Relaxed point defects in Ni4GeSi3 (P21/m)

Each is one defect in a periodic cell, named by the atoms that it adds and removes. Nearby atoms may have rearranged, and its site needn't be the most stable one. Unless it was free, the lattice is the bulk crystal's, which may come from another functional.

One interstitial Be atom (BeGe12Ni48Si36), relaxed in r2SCAN with the lattice free:
97
Lattice="5.1687 0 11.3038 15.5568 0 11.3165 5.1433 10.089 22.6012" pbc="T T T"
Si 3.543 0.836 5.198
Si 1.651 2.513 6.088
Ni 5.258 0.838 6.679
Ni 7.765 0.841 7.367
Ge 4.228 2.515 7.985
Si 6.146 0.849 8.946
Ni 5.145 2.508 10.235
Si 8.716 0.835 10.813
Si 3.522 4.207 10.807
Si 6.838 2.502 11.738
Ni 5.209 0.845 12.337
Ni 10.373 0.887 12.344
Ni 5.179 4.155 12.338
Ni 7.832 0.854 13.011
Ni 13.05 0.912 13.054
Si 9.434 2.521 13.66
Ge 16.509 0.834 14.602
Ge 11.317 0.855 14.614
Ge 6.123 4.187 14.607
Ni 7.787 2.511 15.222
Ni 12.981 2.531 15.229
Ni 10.294 2.529 15.919
Ni 5.105 5.886 15.89
Si 13.899 0.843 16.505
Si 8.705 4.199 16.498
Si 12.013 2.528 17.398
Si 6.81 5.882 17.38
Ni 15.614 0.843 17.989
Ni 10.42 4.199 17.983
Ni 5.216 7.565 17.978
Ni 18.119 0.826 18.688
Ni 7.74 4.201 18.665
Ni 12.925 4.216 18.682
Ge 14.59 2.527 19.295
Ge 9.38 5.877 19.269
Si 16.499 0.837 20.274
Si 11.305 4.205 20.268
Si 16.509 4.193 20.256
Si 6.102 7.565 20.26
Ni 12.885 2.522 20.872
Ni 18.079 2.52 20.879
Ni 7.697 5.894 20.872
Ni 12.871 5.932 20.897
Ni 15.508 2.534 21.546
Ni 10.344 5.92 21.542
Ni 5.145 9.289 21.543
Si 19.068 0.837 22.141
Si 13.874 4.205 22.134
Si 8.66 7.565 22.141
Si 17.201 2.54 23.048
Si 6.83 9.262 23.061
Si 11.974 5.697 23.16
Ni 15.572 4.197 23.647
Ni 10.354 7.565 23.661
Ni 12.968 7.565 24.235
Ni 18.195 4.188 24.321
Ni 7.812 7.565 24.313
Ni 13.024 4.13 24.351
Si 9.391 5.862 24.916
Si 14.569 5.889 24.915
Si 9.391 9.268 24.916
Si 19.797 2.52 24.97
Ge 16.484 4.208 25.9
Ge 11.31 7.565 25.893
Ni 12.95 5.866 26.505
Ni 18.155 5.872 26.508
Ni 7.767 9.259 26.495
Ni 20.657 2.512 27.229
Ni 15.451 5.886 27.199
Ni 10.274 9.245 27.194
Si 19.075 4.206 27.812
Si 13.844 7.565 27.773
Si 17.179 5.872 28.666
Si 11.979 9.248 28.684
Ni 15.577 7.565 29.222
Ni 20.789 4.204 29.293
Ni 18.123 7.565 29.927
Ni 12.885 7.565 29.961
Ge 19.759 5.88 30.608
Ge 9.371 9.25 30.596
Ge 14.549 9.254 30.573
Si 16.394 7.565 31.338
Ni 12.866 9.236 32.176
Ni 18.04 9.199 32.2
Ni 15.513 9.21 32.846
Ni 20.702 5.841 32.859
Be 17.027 7.565 33.412
Si 19.245 7.565 33.38
Si 22.386 5.869 34.378
Si 17.143 9.434 34.464
Ni 20.766 7.565 34.972
Si 19.737 9.242 36.218
Ge 21.664 7.565 37.214
Ni 18.118 9.265 37.808
Ni 20.62 9.245 38.502
Si 24.246 7.565 39.078
Si 22.348 9.258 39.97
